Relaxed structures from a DFT study of Pb on W's site at the top of the slip by 1/2[11-1] on (112) in W (Im-3m)

They can include metastable forms and reference structures, such as a clean host or a free molecule. Learned potentials proposed many of the starting structures, and made any amorphous part.

A guest at one site (PbW101), relaxed in r2SCAN with the slip held:
102
Lattice="0 -8.9631 0 8.2331 4.4815 0 0.6495 -2.2408 22.1807" pbc="T T T"
W 0.915 -6.723 0.544
W 3.658 -6.722 0.544
W 0.915 -2.24 0.544
W 3.659 -2.242 0.544
W 6.403 -2.242 0.543
W 6.404 2.242 0.544
W 1.827 -4.482 1.835
W 4.576 -4.482 1.838
W 7.318 -4.482 1.836
W 1.831 0 1.838
W 4.574 0.001 1.834
W 7.319 0 1.835
W 2.746 -6.723 3.128
W 2.745 -2.24 3.128
W 5.489 -2.239 3.128
W 8.232 -2.242 3.126
W 5.489 2.239 3.128
W 8.231 2.242 3.126
W 0.915 -8.963 4.419
W 0.915 -4.482 4.417
W 3.656 -4.482 4.415
W 6.406 -4.482 4.43
W 3.662 0.001 4.416
W 6.402 0 4.417
W 1.829 -6.72 5.71
W 4.576 -6.721 5.718
W 1.828 -2.242 5.71
W 4.576 -2.242 5.716
W 7.317 -2.248 5.704
W 7.318 2.247 5.704
W 2.745 -4.481 6.984
W 5.455 -4.48 6.984
W 8.223 -4.481 7.013
W 2.765 -0.001 6.965
W 5.513 -0.001 6.99
W 8.232 0 6.976
W 0.901 -6.679 8.291
W 3.673 -6.741 8.306
W 0.899 -2.284 8.29
W 3.668 -2.223 8.306
W 6.407 -2.25 8.294
W 6.406 2.251 8.293
Pb 1.836 -8.964 9.631
W 1.834 -4.483 9.55
W 4.513 -4.48 9.581
W 7.114 -4.481 9.593
W 4.785 -0.001 9.579
W 7.362 0.001 9.601
W 1.533 -6.653 11.124
W 4.327 -6.687 11.112
W 1.535 -2.314 11.123
W 4.33 -2.275 11.112
W 7.06 -2.224 11.107
W 7.066 2.226 11.108
W 2.482 -8.964 12.418
W 2.491 -4.481 12.403
W 5.234 -4.481 12.39
W 7.951 -4.483 12.419
W 5.209 0.001 12.37
W 7.975 0.001 12.41
W 0.649 -6.717 13.697
W 3.398 -6.717 13.697
W 6.134 -6.728 13.697
W 0.649 -2.246 13.699
W 3.399 -2.246 13.697
W 6.135 -2.235 13.697
W 1.565 -8.963 14.972
W 1.565 -4.481 14.975
W 4.312 -4.482 14.976
W 7.054 -4.481 14.97
W 4.307 -0.001 14.966
W 7.049 0 14.969
W 2.478 -6.723 16.267
W 5.224 -6.722 16.266
W 2.479 -2.241 16.267
W 5.224 -2.24 16.266
W 7.968 -2.241 16.268
W 7.968 2.241 16.268
W 0.648 -8.963 17.558
W 3.394 -8.963 17.555
W 0.649 -4.481 17.558
W 3.394 -4.481 17.557
W 6.139 -4.482 17.56
W 6.139 -0.001 17.556
W 4.309 -6.723 18.849
W 1.564 -2.241 18.849
W 4.309 -2.24 18.849
W 1.564 -6.722 18.85
W 7.053 -6.723 18.851
W 7.052 -2.24 18.851
W 2.48 -8.962 20.14
W 2.479 -4.481 20.141
W 5.223 -4.483 20.14
W 7.968 -4.482 20.141
W 5.224 0.001 20.141
W 7.967 0 20.14
W 0.65 -6.722 21.433
W 3.395 -6.722 21.433
W 6.137 -6.723 21.433
W 0.65 -2.241 21.435
W 3.394 -2.241 21.433
W 6.138 -2.241 21.434

A guest at one site (PbW101), relaxed in r2SCAN with the slip held:
102
Lattice="0 -8.9631 0 8.2331 4.4815 0 0.6495 -2.2408 22.1807" pbc="T T T"
W 0.917 -6.723 0.543
W 3.66 -6.723 0.538
W 0.913 -2.24 0.541
W 3.66 -2.24 0.543
W 6.401 -2.241 0.541
W 6.404 2.241 0.542
W 1.831 -4.482 1.833
W 4.572 -4.483 1.831
W 7.318 -4.48 1.831
W 1.83 0 1.833
W 4.573 0.002 1.832
W 7.319 -0.001 1.831
W 2.743 -6.722 3.126
W 2.744 -2.241 3.122
W 5.495 -2.241 3.132
W 8.229 -2.24 3.12
W 5.489 2.241 3.123
W 8.233 2.24 3.125
W 0.916 -8.97 4.414
W 0.915 -4.474 4.414
W 3.663 -4.477 4.411
W 6.398 -4.478 4.411
W 3.665 -0.005 4.411
W 6.398 -0.004 4.411
W 1.842 -6.723 5.669
W 4.579 -6.722 5.707
W 1.837 -2.24 5.705
W 4.554 -2.24 5.708
W 7.324 -2.242 5.726
W 7.308 2.241 5.699
W 2.753 -4.491 6.998
W 5.492 -4.478 6.982
W 8.219 -4.528 6.973
W 2.754 0.008 6.998
W 5.493 -0.004 6.982
W 8.22 0.046 6.971
W 3.764 -6.722 8.289
W 0.923 -2.24 8.295
W 3.663 -2.243 8.287
W 6.295 -2.24 8.297
W 6.411 2.241 8.299
Pb 0.899 -6.723 8.404
W 1.881 -9.062 9.638
W 4.561 -4.476 9.606
W 7.28 -4.485 9.579
W 1.874 -4.384 9.639
W 4.566 -0.005 9.606
W 7.281 0.004 9.579
W 1.621 -6.722 11.141
W 4.317 -6.723 11.122
W 1.55 -2.241 11.145
W 4.286 -2.24 11.095
W 7.003 -2.238 11.129
W 7.075 2.238 11.091
W 2.48 -8.958 12.404
W 2.481 -4.487 12.404
W 5.225 -4.489 12.397
W 7.965 -4.477 12.395
W 5.224 0.007 12.398
W 7.965 -0.004 12.397
W 0.651 -6.722 13.685
W 3.399 -6.723 13.697
W 6.143 -6.722 13.692
W 0.647 -2.241 13.707
W 3.392 -2.241 13.695
W 6.132 -2.241 13.685
W 1.563 -8.96 14.976
W 1.564 -4.484 14.978
W 4.31 -4.48 14.975
W 7.053 -4.48 14.971
W 4.309 0 14.974
W 7.052 -0.002 14.973
W 2.478 -6.721 16.263
W 5.226 -6.722 16.264
W 2.48 -2.24 16.265
W 5.224 -2.242 16.263
W 7.966 -2.241 16.261
W 7.968 2.241 16.265
W 0.649 -8.963 17.557
W 3.395 -8.963 17.557
W 0.649 -4.482 17.556
W 3.394 -4.482 17.558
W 6.138 -4.482 17.557
W 6.138 0.001 17.556
W 1.565 -6.722 18.846
W 4.308 -6.722 18.847
W 7.052 -6.723 18.847
W 1.565 -2.241 18.846
W 4.309 -2.241 18.847
W 7.053 -2.24 18.848
W 2.478 -8.963 20.138
W 2.479 -4.482 20.14
W 5.223 -4.482 20.139
W 7.969 -4.481 20.14
W 5.223 0 20.141
W 7.968 0 20.139
W 0.649 -6.723 21.432
W 3.394 -6.721 21.429
W 6.139 -6.722 21.429
W 0.65 -2.24 21.431
W 3.394 -2.242 21.429
W 6.138 -2.241 21.429

A guest at one site (PbW101), relaxed in r2SCAN with the slip held:
102
Lattice="0 -8.9631 0 8.2331 4.4815 0 0.6495 -2.2408 22.1807" pbc="T T T"
W 0.915 -6.723 0.538
W 3.661 -6.721 0.54
W 0.915 -2.24 0.538
W 3.66 -2.242 0.539
W 6.402 -2.239 0.538
W 6.402 2.238 0.538
W 1.828 -4.481 1.831
W 4.575 -4.482 1.83
W 7.323 -4.481 1.839
W 1.825 0 1.821
W 4.574 0 1.829
W 7.318 0 1.833
W 2.745 -6.715 3.116
W 2.745 -2.248 3.116
W 5.496 -2.247 3.12
W 8.226 -2.245 3.114
W 5.496 2.247 3.119
W 8.226 2.246 3.114
W 3.678 0 4.35
W 0.909 -8.964 4.427
W 0.906 -4.481 4.412
W 3.669 -4.482 4.414
W 6.381 -4.481 4.422
W 6.412 0 4.415
W 1.813 -6.655 5.678
W 4.585 -6.73 5.725
W 1.815 -2.307 5.678
W 4.584 -2.234 5.723
W 7.324 -2.241 5.711
W 7.323 2.241 5.711
W 2.746 -4.481 7.003
W 5.487 -4.481 7.003
W 8.148 -4.481 6.991
Pb 2.745 0 7.017
W 5.572 -0.001 7.008
W 8.234 0 7.007
W 0.904 -6.722 8.295
W 0.9 -2.242 8.297
W 6.398 -2.239 8.318
W 6.399 2.239 8.318
W 3.677 -6.654 8.354
W 3.678 -2.309 8.354
W 1.818 -4.483 9.607
W 4.595 -4.481 9.611
W 7.322 -4.479 9.604
W 4.572 -0.002 9.605
W 7.344 -0.001 9.605
W 1.793 -8.961 9.658
W 1.564 -6.718 11.113
W 4.312 -6.728 11.118
W 1.57 -2.247 11.113
W 4.312 -2.236 11.12
W 7.047 -2.242 11.113
W 7.046 2.245 11.11
W 2.476 -8.964 12.403
W 2.48 -4.482 12.395
W 5.221 -4.482 12.403
W 7.969 -4.482 12.392
W 5.224 0.002 12.385
W 7.97 0 12.395
W 0.647 -6.722 13.693
W 3.394 -6.724 13.694
W 6.139 -6.722 13.694
W 0.647 -2.242 13.691
W 3.396 -2.238 13.694
W 6.139 -2.241 13.694
W 1.562 -8.963 14.973
W 1.566 -4.481 14.971
W 4.31 -4.481 14.973
W 7.053 -4.482 14.971
W 4.309 0 14.974
W 7.052 0.001 14.97
W 2.478 -6.722 16.262
W 5.224 -6.722 16.261
W 2.478 -2.241 16.263
W 5.224 -2.24 16.263
W 7.968 -2.24 16.263
W 7.969 2.24 16.264
W 0.649 -8.963 17.554
W 3.393 -8.962 17.553
W 0.649 -4.482 17.552
W 3.394 -4.482 17.554
W 6.139 -4.483 17.554
W 6.139 0.001 17.555
W 1.565 -6.722 18.846
W 4.308 -6.723 18.846
W 7.053 -6.723 18.844
W 1.565 -2.24 18.846
W 4.308 -2.241 18.844
W 7.052 -2.241 18.846
W 2.479 -8.964 20.138
W 2.479 -4.481 20.136
W 5.223 -4.483 20.135
W 7.968 -4.482 20.137
W 5.222 0.001 20.135
W 7.969 0.001 20.137
W 0.65 -6.722 21.429
W 3.393 -6.722 21.429
W 6.139 -6.722 21.431
W 0.646 -2.241 21.429
W 3.396 -2.241 21.43
W 6.139 -2.241 21.425

A guest at one site (PbW101), relaxed in r2SCAN with the slip held:
102
Lattice="0 -8.9631 0 8.2331 4.4815 0 0.6495 -2.2408 22.1807" pbc="T T T"
W 3.74 -6.723 0.549
W 0.915 -2.241 0.547
W 3.664 -2.241 0.541
W 6.322 -2.24 0.546
Pb 0.915 -6.723 0.55
W 6.398 2.241 0.555
W 7.308 -4.475 1.844
W 7.309 -0.006 1.844
W 4.565 -4.481 1.855
W 1.848 -4.413 1.882
W 1.848 -0.069 1.881
W 4.566 -0.001 1.855
W 2.746 -6.722 3.142
W 5.481 -2.241 3.149
W 5.513 2.241 3.142
W 2.754 -2.24 3.151
W 8.214 -2.24 3.217
W 8.225 2.24 3.15
W 0.914 -8.972 4.447
W 0.915 -4.472 4.448
W 3.666 -4.487 4.447
W 6.396 -4.488 4.444
W 3.666 0.005 4.447
W 6.397 0.007 4.445
W 1.835 -6.723 5.743
W 4.569 -6.722 5.725
W 1.832 -2.241 5.732
W 4.575 -2.241 5.731
W 7.316 -2.24 5.736
W 7.317 2.241 5.734
W 2.745 -4.482 7.012
W 5.489 -4.479 7.013
W 8.232 -4.481 7.012
W 2.745 0 7.013
W 5.489 -0.002 7.013
W 8.232 0 7.012
W 0.915 -6.722 8.305
W 3.664 -6.722 8.307
W 0.914 -2.241 8.309
W 3.657 -2.241 8.31
W 6.403 -2.24 8.315
W 6.403 2.24 8.305
W 1.83 -8.962 9.593
W 1.829 -4.481 9.595
W 4.572 -4.483 9.595
W 7.319 -4.483 9.598
W 4.576 -0.001 9.597
W 7.318 0.002 9.596
W 1.561 -6.721 11.098
W 4.305 -6.721 11.097
W 1.568 -2.241 11.097
W 4.311 -2.243 11.097
W 7.051 -2.24 11.1
W 7.055 2.239 11.097
W 2.48 -8.963 12.381
W 2.478 -4.481 12.386
W 5.224 -4.482 12.384
W 7.969 -4.482 12.385
W 5.221 0 12.386
W 7.969 0.001 12.387
W 0.649 -6.723 13.682
W 3.394 -6.721 13.679
W 6.138 -6.721 13.68
W 0.649 -2.24 13.681
W 3.394 -2.243 13.679
W 6.138 -2.241 13.681
W 1.567 -8.963 14.959
W 1.563 -4.482 14.959
W 4.31 -4.481 14.962
W 7.051 -4.481 14.96
W 4.309 0 14.954
W 7.052 0 14.959
W 7.968 -2.242 16.25
W 7.968 2.242 16.249
W 2.48 -6.722 16.252
W 5.222 -6.724 16.25
W 2.48 -2.242 16.251
W 5.222 -2.239 16.251
W 0.644 -8.963 17.533
W 3.395 -8.963 17.539
W 0.648 -4.481 17.545
W 3.394 -4.482 17.542
W 6.139 0 17.546
W 6.143 -4.482 17.551
W 1.564 -6.713 18.828
W 4.316 -6.716 18.831
W 7.046 -6.717 18.828
W 1.564 -2.251 18.829
W 4.316 -2.247 18.831
W 7.046 -2.246 18.829
W 2.497 -8.963 20.059
W 2.489 -4.481 20.126
W 5.199 -4.481 20.135
W 7.965 -4.481 20.134
W 5.232 0 20.126
W 7.959 0 20.126
W 0.632 -6.656 21.395
W 3.403 -6.73 21.432
W 6.146 -6.723 21.421
W 0.633 -2.307 21.394
W 3.403 -2.233 21.433
W 6.146 -2.24 21.421

A guest at one site (PbW101), relaxed in r2SCAN with the slip held:
102
Lattice="0 -8.9631 0 8.2331 4.4815 0 0.6495 -2.2408 22.1807" pbc="T T T"
W 6.394 -2.233 0.55
W 6.394 2.234 0.55
W 0.933 -6.791 0.588
W 3.651 -6.723 0.562
W 0.932 -2.173 0.588
W 3.651 -2.24 0.562
W 1.832 -4.482 1.847
W 4.599 -4.481 1.847
W 7.31 -4.482 1.856
W 1.838 0 1.856
W 4.565 0 1.856
W 7.299 0 1.922
W 2.751 -6.717 3.153
W 2.751 -2.246 3.154
W 5.482 -2.248 3.151
W 8.233 -2.25 3.154
W 5.481 2.247 3.151
W 8.234 2.251 3.154
W 0.917 -8.963 4.437
W 0.92 -4.482 4.449
W 3.654 -4.481 4.431
W 6.402 -4.481 4.439
W 3.659 0 4.436
W 6.403 0 4.442
W 1.83 -6.721 5.733
W 4.575 -6.724 5.732
W 1.83 -2.242 5.733
W 4.575 -2.239 5.732
W 7.317 -2.241 5.732
W 7.318 2.242 5.732
W 2.747 -4.482 7.008
W 5.488 -4.482 7.006
W 8.234 -4.482 7.009
W 2.744 0 7.01
W 5.488 0.001 7.014
W 8.23 0 7.009
W 0.915 -6.722 8.305
W 3.659 -6.721 8.309
W 0.916 -2.242 8.306
W 3.658 -2.242 8.308
W 6.403 -2.242 8.309
W 6.404 2.244 8.309
W 1.831 -8.964 9.591
W 1.827 -4.483 9.592
W 4.57 -4.48 9.593
W 7.319 -4.481 9.592
W 4.576 -0.001 9.59
W 7.32 0.001 9.594
W 1.562 -6.723 11.095
W 4.306 -6.721 11.098
W 1.564 -2.241 11.097
W 4.313 -2.242 11.096
W 7.055 -2.24 11.096
W 7.051 2.241 11.097
W 2.479 -8.966 12.379
W 2.479 -4.48 12.379
W 5.224 -4.48 12.38
W 7.967 -4.481 12.382
W 5.224 -0.001 12.38
W 7.968 0 12.383
W 0.653 -6.722 13.68
W 3.395 -6.723 13.675
W 6.138 -6.723 13.679
W 0.648 -2.241 13.679
W 3.394 -2.241 13.682
W 6.135 -2.24 13.68
W 1.565 -8.964 14.956
W 1.565 -4.481 14.956
W 4.308 -4.484 14.956
W 7.053 -4.48 14.955
W 4.308 0.002 14.956
W 7.053 -0.001 14.955
W 2.48 -6.722 16.246
W 2.48 -2.241 16.249
W 7.963 -2.241 16.24
W 5.224 -6.722 16.252
W 5.229 -2.241 16.258
W 7.966 2.241 16.251
W 0.649 -8.973 17.534
W 3.401 -8.97 17.537
W 0.65 -4.472 17.534
W 3.401 -4.474 17.537
W 6.131 -4.476 17.535
W 6.131 -0.005 17.535
W 1.583 -6.722 18.766
W 4.318 -6.723 18.833
W 7.044 -6.723 18.832
W 1.573 -2.24 18.832
W 4.283 -2.241 18.841
W 7.05 -2.24 18.841
W 2.488 -8.956 20.138
W 2.489 -4.489 20.138
W 5.232 -4.482 20.127
W 7.951 -4.549 20.1
W 5.231 0 20.127
W 7.95 0.068 20.1
Pb 0.649 -6.722 21.434
W 3.475 -6.723 21.435
W 6.133 -6.722 21.442
W 0.649 -2.241 21.434
W 3.399 -2.241 21.427
W 6.057 -2.24 21.434
